Relaxed structures from a DFT study of an O vacancy near the interface of amorphous SiO2 on amorphous InGaZnO4

They can include metastable forms and reference structures, such as a clean host or a free molecule. Learned potentials proposed many of the starting structures, and made any amorphous part.

A periodic cell (Ga20In20O149Si35Zn20, charge +1, net moment 1 μB), relaxed in r2SCAN:
244
Lattice="11 0 0 0 11 0 0 0 26.3236" pbc="T T T"
Si 9.343 10.142 0.045
O 4.795 10.273 0.067
O 9.723 0.668 0.228
O 7.661 9.943 0.179
O 6.779 1.883 0.387
O 1.593 7.566 0.55
O 4.663 3.719 0.591
Ga 6.333 0.146 0.744
Zn 8.867 2.255 0.714
O 2.113 2.544 0.712
O 9.584 6.213 0.741
O 2.128 10.449 0.828
In 5.397 5.771 0.896
O 6.611 7.465 1.091
O 10.053 9.187 1.178
Zn 0.4 6.182 1.304
In 8.589 7.729 1.73
Ga 1.08 8.887 1.876
Zn 2.99 3.906 2.006
In 1.96 1.062 2.229
O 9.034 3.333 2.263
O 1.088 4.732 2.363
O 6.122 10.781 2.502
O 4.325 5.414 2.666
Zn 4.691 9.396 2.746
O 2.813 8.513 2.845
Ga 10.7 3.604 2.967
O 0.097 7.434 2.986
O 6.017 2.842 3.159
O 0.813 10.275 3.164
O 0.409 1.971 3.288
O 3.574 10.977 3.326
O 3.122 2.568 3.464
Zn 7.876 2.515 3.564
O 8.221 8.551 3.593
Ga 5.571 4.512 3.788
Zn 3.721 7.015 3.753
O 7.037 5.613 3.936
Zn 7.466 10.288 3.898
In 5.103 1.208 4.048
Zn 0.812 5.876 4.176
Ga 2.325 9.899 4.196
O 8.598 0.834 4.25
O 5.209 8.222 4.275
O 10.373 4.503 4.594
In 10.679 0.608 4.699
In 10.017 8.162 4.685
Zn 6.894 7.405 4.862
O 2.527 6.159 4.976
Ga 2.614 2.229 5.219
O 6.212 10.869 5.298
O 1.801 0.569 5.41
In 8.388 4.943 5.444
O 4.802 4.552 5.455
O 7.326 3.118 5.575
O 2.744 9.025 5.719
O 10.626 9.793 5.718
O 8.663 6.981 5.795
O 4.311 1.886 5.935
O 0.271 6.984 6.031
Zn 5.085 9.3 6.015
O 1.907 3.586 6.295
Ga 3.231 4.99 6.338
In 7.973 1.229 6.402
O 10.151 1.835 6.354
Zn 10.898 3.63 6.448
Ga 1.973 7.539 6.521
Ga 5.673 3.492 6.752
O 6.274 7.93 6.962
O 9.476 4.792 7.307
In 2.061 10.486 7.284
O 3.099 6.414 7.474
Ga 10.069 6.628 7.468
O 8.249 10.479 7.463
O 6.179 1.821 7.634
O 6.65 4.911 7.626
Zn 10.114 9.782 7.606
O 4.291 10.147 7.609
Ga 4.547 0.967 7.713
O 4.046 3.906 7.915
Ga 7.573 8.825 7.91
O 1.579 8.605 8.138
O 2.774 1.283 8.197
O 9.273 8.098 8.263
Zn 10.378 1.624 8.407
Zn 5.684 6.622 8.382
O 8.523 2.233 8.48
Ga 2.417 3.05 8.463
O 0.358 10.973 8.463
Ga 7.983 4.041 8.632
O 0.566 3.257 8.732
O 0.424 6.136 8.727
Ga 6.846 1.487 9.444
In 2.306 6.986 9.412
O 4.371 7.655 9.512
O 6.889 9.108 9.613
O 5.053 0.733 9.712
Ga 10.793 4.696 9.657
In 4.803 9.625 9.798
O 6.642 3.322 9.934
Zn 4.855 4.125 9.874
O 8.963 4.94 9.933
Zn 0.935 9.685 10.012
O 3.137 3.056 10.251
O 6.282 6.108 10.418
O 3.492 5.576 10.585
O 2.852 10.142 10.743
O 7.682 0.718 10.886
In 8.383 9.653 10.944
O 10.319 10.383 10.852
In 3.151 1.149 10.992
O 1.382 8.031 11.077
Ga 7.932 5.874 11.222
O 0.541 5.009 11.318
Ga 4.785 6.752 11.327
O 9.771 2.56 11.415
Zn 2.365 4.293 11.532
O 8.961 7.336 11.665
Ga 10.575 0.941 11.84
In 7.743 2.686 11.843
O 1.276 1.64 11.961
O 4.775 8.534 12.037
O 5.703 2.538 12.353
In 0.14 6.942 12.353
Zn 10.573 3.877 12.613
O 7.607 4.678 12.59
In 2.699 8.963 12.734
O 7.583 9.499 12.859
O 3.601 1.134 13.066
O 4.569 5.752 13.08
O 9.92 0.091 13.411
O 2.188 6.898 13.386
Si 5.106 1.564 13.543
O 2.45 4.199 13.458
Ga 5.757 9.225 13.538
O 10.232 5.536 13.645
Zn 8.509 7.91 13.569
O 5.927 0.16 13.658
O 10.405 8.426 13.692
O 1.365 10.2 13.748
Zn 7.905 0.231 13.752
In 5.953 4.249 13.904
Si 3.113 5.652 13.896
In 1.897 2.066 13.989
O 8.209 2.132 14.012
O 10.849 2.719 14.139
Si 10.832 9.922 14.142
O 6.619 7.764 14.395
O 4.067 9.239 14.504
O 5.097 2.56 14.79
Si 9.459 2.583 14.974
Si 9.746 5.487 15.188
O 8.639 6.681 15.404
O 9.077 4.061 15.532
O 3.412 5.659 15.487
O 6.35 5.314 15.552
Si 6.982 6.753 15.624
O 10.364 10.063 15.706
O 2.104 2.06 15.965
O 0.019 5.719 16.14
Si 4.032 9.718 16.073
O 9.711 1.584 16.216
O 5.361 10.617 16.268
O 7.883 10.796 16.446
O 2.717 10.546 16.489
Si 9.489 0.041 16.646
Si 3.574 5.126 17.014
O 6.626 7.434 17.043
Si 2.45 1.032 17.126
O 4.388 3.756 17.085
O 4.191 8.485 17.093
Si 6.498 0.203 17.231
O 6.301 1.799 17.408
O 2.072 4.949 17.624
Si 0.568 5.538 17.634
Si 4.944 2.53 17.946
Si 5.229 7.52 17.865
O 3.769 1.421 18.005
O 4.423 6.132 17.967
O 1.237 0.979 18.198
O 9.895 10.803 18.184
O 0.587 7.028 18.277
O 10.567 4.6 18.512
O 6.46 10.534 18.708
Si 10.897 0.755 19.038
O 10.048 2.113 19.297
O 5.7 8.084 19.322
O 5.316 3.069 19.444
O 2.62 8.132 19.619
Si 1.168 7.415 19.716
Si 10.288 3.627 19.769
Si 5.863 9.609 19.88
O 3.03 3.963 20.386
O 4.354 9.996 20.353
O 0.274 0.082 20.453
O 0.172 8.438 20.478
O 1.347 6.069 20.584
Si 4.606 3.822 20.663
O 9.036 4.156 20.699
O 0.556 3.586 20.758
O 5.142 5.34 20.879
Si 3.34 8.858 20.881
Si 1.738 4.599 21.093
O 6.748 9.753 21.223
Si 0.61 9.766 21.308
O 2.176 9.617 21.714
O 4.066 7.7 21.78
O 4.816 2.993 22.046
Si 4.991 6.408 22.075
Si 8.742 3.942 22.268
O 6.514 6.872 22.352
O 7.379 3.139 22.533
O 1.94 4.732 22.686
O 10.809 9.851 22.692
Si 6.731 10.353 22.74
O 6.056 0.826 22.804
O 8.909 8.024 22.83
Si 5.993 2.417 22.978
O 9.985 3.188 22.973
O 8.617 5.386 23.116
O 8.303 10.589 23.109
Si 7.855 6.875 23.2
O 4.37 5.618 23.385
Si 9.429 9.473 23.388
O 6.046 9.352 23.789
Si 2.915 5.074 23.905
Si 10.26 2.417 24.383
O 5.704 2.802 24.53
O 0.842 2.268 24.666
O 2.267 6.33 24.74
O 2.978 3.719 24.807
O 7.528 6.937 24.798
O 9.717 9.41 24.972
O 2.854 9.088 25.085
O 3.072 0.935 25.182
Si 2.273 2.372 25.422
O 9.542 3.384 25.524
In 8.662 5.266 25.532
In 6.118 8.461 25.595
Si 2.739 7.562 25.692
Si 3.193 10.47 25.912
Si 5.939 3.167 26.084
O 4.295 7.225 26.125
O 6.889 4.505 26.25

A periodic cell (Ga20In20O149Si35Zn20, charge +2), relaxed in r2SCAN:
244
Lattice="11 0 0 0 11 0 0 0 26.3236" pbc="T T T"
O 4.391 7.422 0.126
O 6.314 4.466 0.24
O 7.757 9.987 0.227
O 4.588 2.48 0.307
O 7.021 1.817 0.371
Zn 0.512 5.816 0.503
O 1.601 7.514 0.55
Zn 8.994 2.217 0.599
O 2.094 2.644 0.739
O 9.656 6.245 0.7
Ga 6.375 0.142 0.761
O 7.04 7.288 0.859
O 2.301 10.485 0.883
O 10.212 9.335 1.107
In 5.448 6.082 1.42
In 8.954 7.804 1.795
Ga 0.978 8.832 1.898
O 8.853 3.389 2.099
In 1.864 1.079 2.217
Zn 2.477 3.991 2.237
O 0.75 4.857 2.263
O 5.966 10.74 2.481
O 3.905 5.287 2.586
Zn 4.448 9.45 2.707
Ga 10.455 3.672 2.923
O 2.623 8.521 2.888
O 0.209 2.026 3.134
O 5.789 2.756 3.088
O 10.83 7.599 3.078
O 0.724 10.36 3.125
O 6.486 5.632 3.272
Zn 7.691 2.608 3.422
O 3.441 10.998 3.434
O 2.911 2.608 3.537
O 8.094 8.64 3.463
Ga 5.192 4.366 3.706
Zn 3.45 7.006 3.802
Zn 7.393 10.354 3.825
Zn 0.548 5.98 4.003
In 5.033 1.129 4.099
O 8.447 0.947 4.168
O 4.997 8.189 4.188
Ga 2.14 9.943 4.248
Zn 6.703 7.333 4.309
In 10.544 0.671 4.603
O 10.168 4.536 4.569
In 9.727 8.177 4.833
O 2.24 6.105 4.95
Ga 2.507 2.186 5.287
O 6.175 10.814 5.309
O 7.158 3.167 5.444
O 4.679 4.617 5.44
O 8.201 6.89 5.416
O 1.633 0.566 5.451
In 8.215 4.916 5.63
O 2.515 8.993 5.729
O 10.308 9.901 5.676
O 4.237 1.896 5.932
Zn 5.089 9.217 6.022
O 0.015 7.018 6.115
In 7.887 1.251 6.347
O 10.03 1.892 6.284
O 1.804 3.559 6.346
Ga 3.073 4.999 6.319
Zn 10.809 3.678 6.363
Ga 1.751 7.53 6.54
Ga 5.535 3.504 6.745
O 6.177 7.966 7.094
O 9.455 4.847 7.338
In 2.011 10.46 7.33
O 2.905 6.413 7.44
O 6.125 1.847 7.583
O 6.652 4.881 7.559
Zn 9.991 9.87 7.605
O 4.21 10.12 7.556
O 8.108 10.583 7.595
Ga 4.52 0.927 7.723
Ga 10.106 6.599 7.71
O 3.977 3.939 7.901
Ga 7.468 8.892 7.971
O 9.174 8.113 8.115
O 2.746 1.277 8.18
O 1.454 8.585 8.197
Zn 10.329 1.651 8.347
O 8.478 2.259 8.44
Zn 5.729 6.624 8.445
O 0.287 10.994 8.435
Ga 2.368 3.035 8.469
Ga 7.915 4.033 8.685
O 0.525 3.218 8.778
O 0.404 6.085 8.897
Ga 6.848 1.459 9.395
In 2.304 6.969 9.441
O 4.339 7.623 9.516
O 5.059 0.692 9.656
O 6.876 9.077 9.714
Ga 10.763 4.587 9.773
In 4.788 9.59 9.826
O 6.594 3.297 9.918
Zn 4.813 4.082 9.904
O 8.937 4.944 9.939
Zn 0.894 9.646 10.023
O 3.115 3.022 10.245
O 6.292 6.099 10.41
O 3.49 5.535 10.596
O 2.837 10.125 10.713
O 7.678 0.728 10.856
O 10.314 10.392 10.856
In 3.109 1.123 11.001
In 8.371 9.691 11.016
O 1.392 8.012 11.107
Ga 7.929 5.867 11.26
Ga 4.786 6.718 11.339
O 9.762 2.572 11.42
O 0.545 4.96 11.391
Zn 2.368 4.248 11.563
O 8.973 7.317 11.685
Ga 10.573 0.949 11.855
In 7.728 2.634 11.869
O 1.268 1.658 11.979
O 4.791 8.519 12.017
O 5.686 2.52 12.337
In 0.161 6.913 12.385
O 7.603 4.638 12.591
Zn 10.548 3.859 12.677
In 2.716 8.934 12.743
O 7.625 9.504 12.938
O 3.593 1.101 13.059
O 4.596 5.726 13.066
O 9.924 0.084 13.416
O 2.215 6.867 13.394
Si 5.1 1.535 13.524
O 2.486 4.168 13.483
Ga 5.787 9.19 13.53
O 5.932 0.141 13.631
Zn 8.547 7.889 13.594
O 10.233 5.529 13.677
O 10.44 8.421 13.695
O 1.389 10.209 13.706
Zn 7.904 0.205 13.937
In 5.963 4.218 13.926
Si 3.148 5.627 13.899
In 1.91 2.042 14.021
O 8.219 2.126 14.057
Si 10.864 9.924 14.127
O 10.86 2.695 14.17
O 6.636 7.689 14.35
O 4.101 9.179 14.484
O 5.091 2.524 14.776
Si 9.474 2.579 15.018
Si 9.781 5.486 15.231
O 8.675 6.683 15.433
O 3.494 5.644 15.475
O 9.114 4.059 15.579
O 6.407 5.273 15.565
Si 7.013 6.725 15.615
O 10.45 10.071 15.702
O 2.087 2.027 16.002
Si 4.077 9.666 16.05
O 0.074 5.719 16.152
O 5.431 10.535 16.225
O 9.74 1.579 16.255
O 7.943 10.767 16.347
O 2.777 10.523 16.425
Si 9.548 0.022 16.638
Si 3.659 5.093 16.996
O 6.651 7.444 17.009
Si 2.498 0.976 17.123
O 4.465 3.719 17.053
O 4.206 8.448 17.087
Si 6.559 0.152 17.175
O 6.358 1.746 17.337
O 2.161 4.904 17.593
Si 0.664 5.498 17.628
Si 5.014 2.484 17.904
Si 5.267 7.5 17.853
O 3.833 1.38 17.969
O 4.496 6.096 17.955
O 1.323 0.814 18.223
O 9.91 10.753 18.177
O 0.678 6.965 18.315
O 10.705 4.51 18.488
O 6.56 10.49 18.65
Si 10.966 0.637 19.046
O 10.204 2.038 19.308
O 5.751 8.067 19.3
O 5.414 3.018 19.394
O 2.701 8.152 19.588
Si 1.306 7.341 19.738
Si 10.452 3.552 19.75
Si 5.945 9.595 19.839
O 4.445 10.011 20.315
O 3.133 3.758 20.465
O 0.275 10.936 20.457
Si 4.73 3.769 20.629
O 9.185 4.08 20.64
O 1.612 5.987 20.559
O 0.293 8.29 20.57
O 0.663 3.563 20.811
O 5.133 5.334 20.763
Si 3.429 8.876 20.848
Si 1.895 4.521 21.139
O 6.845 9.744 21.167
Si 0.692 9.664 21.341
O 4.146 7.709 21.737
O 2.273 9.621 21.702
O 5.093 3.018 22.02
Si 5.075 6.409 21.964
O 6.613 6.866 22.125
Si 8.88 3.909 22.196
O 7.686 2.88 22.417
O 2.098 4.717 22.738
O 10.915 9.736 22.741
Si 6.838 10.307 22.693
O 6.135 0.764 22.822
O 8.962 7.946 22.821
Si 6.242 2.356 22.912
O 8.632 5.34 22.947
O 8.412 10.541 23.049
O 10.185 3.38 23.097
Si 7.882 6.79 23.078
O 4.535 5.623 23.312
Si 9.492 9.387 23.359
O 6.161 9.285 23.727
Si 3.111 5.101 23.922
O 6.069 2.865 24.451
Si 10.291 3.909 24.583
O 7.366 6.817 24.625
O 2.59 6.369 24.812
O 3.228 3.756 24.855
O 9.689 9.304 24.958
O 2.925 9.104 25.125
O 3.065 0.966 25.18
O 0.48 4.627 25.254
O 8.975 3.678 25.452
In 6.238 8.47 25.555
Si 3.156 2.471 25.841
Si 2.861 7.614 25.809
Si 3.281 10.501 25.909
Si 6.016 2.941 26.047
In 8.055 5.515 26.074
O 9.855 0.724 26.273
Si 9.419 10.2 26.273
O 4.912 10.312 26.269

A periodic cell (Ga20In20O149Si35Zn20), relaxed in r2SCAN:
244
Lattice="11 0 0 0 11 0 0 0 26.3236" pbc="T T T"
O 4.869 10.301 0.022
O 6.587 4.465 0.106
Si 9.415 10.049 0.085
O 4.654 2.69 0.245
O 7.732 9.949 0.19
O 7.037 1.774 0.317
O 9.967 0.5 0.359
Zn 9.082 2.107 0.536
O 1.521 7.523 0.511
Zn 0.329 5.873 0.613
Ga 6.395 0.126 0.761
O 2.188 2.685 0.812
O 2.243 10.532 0.85
In 5.402 5.956 1.007
O 9.415 6.01 1.127
O 6.643 7.581 1.147
O 10.05 9.022 1.197
In 8.612 7.648 1.959
Ga 0.89 8.704 1.964
O 8.995 3.204 2.128
In 1.875 1.062 2.2
Zn 2.667 4.022 2.304
O 0.89 4.835 2.27
O 6.053 10.796 2.507
O 4.224 5.31 2.596
Zn 4.594 9.405 2.71
O 2.671 8.473 2.846
Ga 10.57 3.646 2.898
O 5.949 2.828 3.109
O 0.726 10.29 3.133
O 10.905 7.515 3.152
O 0.39 2.053 3.305
Zn 7.808 2.45 3.404
O 3.499 10.955 3.361
O 3.075 2.571 3.532
O 8.108 8.573 3.74
Ga 5.505 4.479 3.774
Zn 3.602 7 3.757
O 6.934 5.633 3.914
Zn 7.36 10.307 3.918
In 5.01 1.22 4.038
Zn 0.655 5.941 4.045
O 8.526 0.84 4.243
O 5.086 8.202 4.243
Ga 2.22 9.878 4.17
O 10.254 4.511 4.553
In 10.618 0.627 4.655
O 2.385 6.083 4.901
Zn 6.777 7.401 4.899
In 9.895 8.213 4.851
Ga 2.532 2.21 5.256
O 6.104 10.883 5.308
O 1.722 0.564 5.418
O 4.719 4.568 5.436
In 8.296 4.929 5.423
O 7.207 3.127 5.56
O 2.633 9.006 5.708
O 10.597 9.857 5.789
O 8.553 6.945 5.88
O 4.244 1.898 5.956
Zn 4.974 9.303 5.978
O 0.169 6.976 6.09
O 10.084 1.847 6.329
O 1.823 3.568 6.331
Ga 3.124 4.989 6.289
In 7.902 1.252 6.375
Zn 10.816 3.648 6.361
Ga 1.853 7.549 6.536
Ga 5.584 3.488 6.737
O 6.18 7.939 6.94
O 9.405 4.763 7.308
In 1.965 10.488 7.272
O 2.994 6.408 7.429
O 8.154 10.485 7.439
Ga 9.969 6.607 7.51
O 6.113 1.817 7.636
O 6.575 4.903 7.631
O 4.206 10.133 7.595
Ga 4.487 0.949 7.697
Zn 10.018 9.833 7.66
O 3.979 3.92 7.906
Ga 7.492 8.823 7.883
O 2.719 1.271 8.206
O 1.528 8.612 8.174
O 9.195 8.117 8.28
Zn 10.334 1.655 8.372
Zn 5.642 6.593 8.358
O 8.466 2.22 8.459
Ga 2.363 3.044 8.451
O 0.297 10.995 8.493
Ga 7.932 4.028 8.611
O 0.526 3.239 8.77
O 0.342 6.142 8.764
Ga 6.795 1.471 9.423
In 2.262 6.955 9.4
O 4.331 7.619 9.482
O 6.827 9.095 9.597
O 5.006 0.706 9.705
Ga 10.749 4.672 9.666
Zn 4.813 4.102 9.844
In 4.742 9.598 9.76
O 6.6 3.306 9.928
O 8.918 4.902 9.934
Zn 0.9 9.65 10
O 3.107 3.037 10.243
O 6.265 6.103 10.411
O 3.457 5.556 10.577
O 2.818 10.114 10.739
O 7.654 0.699 10.853
In 8.34 9.635 10.907
O 10.291 10.33 10.873
In 3.116 1.124 10.967
O 1.367 8.001 11.078
Ga 7.905 5.85 11.219
O 0.518 4.979 11.321
Ga 4.761 6.729 11.304
O 9.753 2.521 11.415
Zn 2.341 4.264 11.529
O 8.947 7.304 11.656
Ga 10.559 0.902 11.833
In 7.726 2.658 11.818
O 1.256 1.609 11.964
O 4.758 8.508 12.016
O 5.694 2.509 12.339
In 0.124 6.912 12.341
Zn 10.557 3.841 12.608
O 7.595 4.645 12.583
In 2.688 8.936 12.715
O 7.576 9.487 12.84
O 3.588 1.105 13.045
O 4.566 5.723 13.053
O 9.915 0.069 13.421
O 2.184 6.872 13.374
Si 5.092 1.533 13.521
O 2.45 4.173 13.458
Zn 8.508 7.898 13.543
Ga 5.754 9.196 13.509
O 5.92 0.135 13.644
O 10.228 5.505 13.636
O 10.402 8.401 13.686
O 1.365 10.174 13.737
Zn 7.899 0.211 13.765
In 5.942 4.218 13.888
Si 3.116 5.631 13.876
In 1.894 2.033 13.991
O 8.208 2.117 14.016
O 10.852 2.697 14.137
Si 10.834 9.896 14.135
O 6.628 7.73 14.362
O 4.074 9.209 14.486
O 5.077 2.529 14.767
Si 9.463 2.564 14.975
Si 9.765 5.469 15.185
O 8.655 6.661 15.396
O 9.099 4.043 15.543
O 6.368 5.287 15.528
O 3.448 5.662 15.459
Si 6.999 6.727 15.597
O 10.396 10.036 15.705
O 2.083 2.018 15.975
O 0.052 5.718 16.113
Si 4.054 9.682 16.056
O 9.727 1.561 16.212
O 5.394 10.564 16.252
O 7.911 10.765 16.405
O 2.756 10.526 16.482
Si 9.514 0.017 16.634
O 4.42 3.733 17.012
Si 3.622 5.112 16.977
O 6.649 7.422 17.009
Si 2.476 1.002 17.134
O 4.204 8.442 17.067
Si 6.529 0.172 17.201
O 6.327 1.769 17.347
O 2.126 4.934 17.586
Si 0.619 5.509 17.602
Si 5.26 7.498 17.844
Si 4.988 2.528 17.895
O 4.476 6.098 17.945
O 3.803 1.427 17.988
O 1.287 0.893 18.228
O 9.909 10.773 18.171
O 0.618 6.979 18.285
O 10.653 4.521 18.442
O 6.512 10.52 18.684
Si 10.923 0.698 19.044
O 10.113 2.076 19.289
O 5.414 3.125 19.349
O 5.738 8.072 19.288
O 2.639 8.14 19.57
Si 10.42 3.586 19.737
Si 1.221 7.365 19.718
Si 5.913 9.593 19.858
O 4.4 9.995 20.304
O 3.194 3.962 20.439
O 0.236 0.004 20.459
O 0.216 8.359 20.502
Si 4.786 3.876 20.618
O 1.463 6.02 20.574
O 0.735 3.509 20.665
O 9.232 4.192 20.666
O 5.28 5.411 20.813
Si 3.366 8.873 20.828
Si 1.859 4.553 21.101
O 6.808 9.71 21.19
Si 0.628 9.705 21.318
O 4.065 7.704 21.718
O 2.212 9.636 21.664
O 5.136 3.052 21.962
Si 5.045 6.458 22.024
Si 8.917 3.966 22.238
O 7.752 2.858 22.338
O 6.503 7.032 22.357
O 6.14 0.784 22.715
O 2.022 4.677 22.704
O 10.867 9.749 22.721
Si 6.805 10.31 22.712
Si 6.301 2.372 22.835
O 8.943 7.943 22.894
O 10.252 3.547 23.041
O 8.407 5.337 22.963
O 8.374 10.515 23.101
Si 7.831 6.828 23.213
O 4.431 5.635 23.307
Si 9.481 9.388 23.419
O 6.074 9.374 23.783
Si 2.987 5.153 23.892
O 6.094 2.847 24.373
Si 10.593 3.563 24.659
O 2.368 6.455 24.652
O 7.467 6.864 24.818
O 3.111 3.865 24.894
O 9.763 9.333 25
O 2.854 9.169 25.102
O 3.144 1.035 25.21
O 10.76 5.12 25.217
O 9.067 3.27 25.324
In 6.182 8.499 25.593
Si 2.724 7.642 25.703
In 8.538 5.268 25.769
Si 3.182 2.551 25.858
Si 3.255 10.542 25.921
Si 6.13 2.956 25.968
O 4.272 7.325 26.203

A periodic cell (Ga20In20O149Si35Zn20, charge +1, net moment 1 μB), relaxed in r2SCAN:
244
Lattice="11 0 0 0 11 0 0 0 26.3236" pbc="T T T"
Si 9.429 10.064 0.045
O 4.885 10.286 0.049
O 6.596 4.477 0.132
O 9.967 0.536 0.223
O 7.747 9.957 0.198
O 7.028 1.78 0.331
O 4.651 2.733 0.267
O 1.548 7.522 0.536
Zn 9.054 2.096 0.578
Zn 0.356 5.892 0.608
Ga 6.405 0.124 0.777
O 2.18 2.68 0.811
O 2.247 10.525 0.865
In 5.449 5.973 1.066
O 9.445 6.038 1.097
O 6.725 7.555 1.126
O 10.088 9.085 1.189
In 8.691 7.687 1.959
Ga 0.92 8.735 1.966
O 8.981 3.212 2.141
In 1.89 1.068 2.218
Zn 2.653 4.033 2.327
O 0.878 4.833 2.255
O 6.062 10.792 2.519
O 4.241 5.295 2.581
Zn 4.591 9.422 2.736
Ga 10.565 3.646 2.908
O 2.679 8.488 2.864
O 5.944 2.819 3.107
O 10.884 7.533 3.134
O 0.737 10.303 3.144
O 0.373 2.045 3.287
Zn 7.807 2.468 3.45
O 3.502 10.969 3.373
O 3.063 2.58 3.539
O 8.121 8.586 3.724
Ga 5.501 4.463 3.787
Zn 3.591 7.017 3.797
O 6.927 5.624 3.892
Zn 7.366 10.311 3.941
Zn 0.633 5.954 4.046
In 5.023 1.217 4.057
O 5.096 8.19 4.231
Ga 2.221 9.9 4.199
O 8.531 0.843 4.259
O 10.244 4.517 4.55
In 10.624 0.636 4.671
O 2.384 6.019 4.844
Zn 6.785 7.4 4.885
In 9.894 8.228 4.862
Ga 2.545 2.216 5.275
O 6.092 10.864 5.312
O 1.736 0.567 5.424
O 4.723 4.576 5.443
In 8.283 4.936 5.438
O 7.214 3.125 5.539
O 2.649 8.998 5.713
O 10.63 9.857 5.793
O 8.545 6.952 5.85
O 4.261 1.911 5.959
Zn 4.975 9.291 5.999
O 0.174 6.973 6.076
O 10.1 1.858 6.335
O 1.825 3.572 6.333
Ga 3.116 4.998 6.282
In 7.926 1.272 6.401
Zn 10.824 3.66 6.374
Ga 1.83 7.582 6.574
Ga 5.577 3.494 6.752
O 6.189 7.939 6.941
O 9.414 4.774 7.299
In 1.98 10.502 7.293
O 2.978 6.421 7.41
O 8.177 10.475 7.402
Ga 9.986 6.603 7.518
O 6.124 1.825 7.638
O 6.598 4.905 7.611
O 4.204 10.137 7.605
Ga 4.501 0.95 7.716
Zn 10.036 9.837 7.67
O 3.984 3.94 7.91
Ga 7.5 8.832 7.883
O 2.729 1.292 8.19
O 1.518 8.625 8.184
O 9.205 8.115 8.255
Zn 10.347 1.667 8.395
Zn 5.667 6.601 8.376
O 0.306 0.006 8.499
O 8.476 2.228 8.458
Ga 2.372 3.058 8.464
Ga 7.935 4.034 8.624
O 0.533 3.254 8.771
O 0.36 6.142 8.761
Ga 6.793 1.484 9.439
In 2.273 6.961 9.411
O 4.335 7.625 9.477
O 6.841 9.113 9.594
O 5.009 0.713 9.704
Ga 10.758 4.681 9.679
In 4.753 9.601 9.785
O 6.604 3.318 9.927
Zn 4.817 4.107 9.866
O 8.926 4.926 9.925
Zn 0.903 9.665 10.03
O 3.113 3.041 10.25
O 6.27 6.112 10.406
O 3.463 5.561 10.58
O 2.824 10.125 10.742
O 7.656 0.708 10.855
In 8.341 9.645 10.934
O 10.289 10.352 10.873
In 3.117 1.133 10.989
O 1.373 8.007 11.081
Ga 7.911 5.859 11.224
O 0.526 4.99 11.328
Ga 4.768 6.731 11.315
O 9.754 2.536 11.414
Zn 2.346 4.269 11.54
O 8.946 7.319 11.659
Ga 10.559 0.917 11.848
In 7.729 2.654 11.844
O 1.257 1.625 11.971
O 4.767 8.518 12.012
O 5.691 2.511 12.336
In 0.132 6.922 12.355
Zn 10.558 3.852 12.616
O 7.593 4.651 12.58
In 2.696 8.941 12.731
O 7.582 9.496 12.863
O 3.587 1.111 13.059
O 4.57 5.73 13.055
O 9.912 0.076 13.427
O 2.19 6.878 13.38
Si 5.095 1.54 13.527
O 2.454 4.18 13.464
Ga 5.759 9.201 13.52
O 10.224 5.516 13.638
Zn 8.512 7.9 13.558
O 5.921 0.141 13.65
O 10.406 8.41 13.69
O 1.366 10.186 13.731
Zn 7.898 0.209 13.822
In 5.948 4.228 13.899
Si 3.121 5.637 13.884
In 1.893 2.042 14.004
O 8.208 2.123 14.026
O 10.85 2.703 14.14
Si 10.838 9.906 14.139
O 6.626 7.729 14.366
O 4.077 9.208 14.489
O 5.086 2.538 14.77
Si 9.464 2.573 14.984
Si 9.766 5.478 15.191
O 8.657 6.672 15.402
O 9.099 4.053 15.547
O 6.374 5.292 15.54
O 3.456 5.661 15.465
Si 7.001 6.733 15.607
O 10.403 10.046 15.709
O 2.078 2.022 15.986
O 0.058 5.721 16.114
Si 4.053 9.68 16.061
O 9.728 1.569 16.219
O 5.396 10.558 16.255
O 7.912 10.772 16.392
O 2.754 10.526 16.476
Si 9.517 0.023 16.638
O 4.425 3.731 17.025
Si 3.626 5.109 16.985
O 6.648 7.429 17.017
Si 2.472 0.998 17.138
O 4.2 8.442 17.074
Si 6.531 0.168 17.203
O 6.327 1.764 17.354
O 2.128 4.928 17.59
Si 0.624 5.511 17.602
Si 4.985 2.519 17.902
Si 5.258 7.498 17.851
O 3.8 1.418 17.991
O 4.476 6.098 17.953
O 1.283 0.882 18.233
O 9.899 10.775 18.176
O 0.628 6.981 18.284
O 10.652 4.529 18.447
O 6.523 10.512 18.685
Si 10.919 0.694 19.049
O 10.115 2.076 19.294
O 5.734 8.071 19.299
O 5.402 3.102 19.366
O 2.649 8.146 19.572
Si 10.415 3.588 19.733
Si 1.233 7.367 19.714
Si 5.915 9.593 19.861
O 4.406 9.999 20.315
O 0.231 0.001 20.467
O 3.179 3.928 20.477
O 0.224 8.354 20.504
Si 4.773 3.852 20.632
O 1.486 6.023 20.571
O 0.712 3.524 20.686
O 9.216 4.185 20.666
O 5.26 5.391 20.815
Si 3.371 8.875 20.833
Si 1.85 4.555 21.112
O 6.804 9.713 21.201
Si 0.633 9.701 21.318
O 4.069 7.703 21.727
O 2.216 9.635 21.671
O 5.134 3.036 21.982
Si 5.035 6.444 22.019
Si 8.9 3.944 22.227
O 7.747 2.834 22.351
O 6.505 6.994 22.352
O 1.988 4.695 22.721
O 10.87 9.735 22.724
Si 6.805 10.296 22.726
O 6.136 0.77 22.778
Si 6.294 2.359 22.858
O 8.946 7.917 22.873
O 10.237 3.505 23.039
O 8.421 5.306 22.997
O 8.375 10.494 23.113
Si 7.835 6.806 23.2
O 4.423 5.62 23.308
Si 9.482 9.361 23.406
O 6.083 9.339 23.791
Si 2.982 5.14 23.896
O 6.106 2.871 24.393
Si 10.534 3.619 24.634
O 2.395 6.43 24.701
O 7.479 6.849 24.809
O 3.078 3.831 24.88
O 9.748 9.278 24.993
O 2.887 9.15 25.129
O 3.173 1.025 25.24
O 10.788 5.131 25.201
O 9.069 3.295 25.362
In 6.212 8.495 25.604
Si 2.759 7.627 25.734
In 8.523 5.291 25.784
Si 3.192 2.546 25.873
Si 3.273 10.528 25.945
Si 6.129 2.971 25.986
O 4.308 7.311 26.244
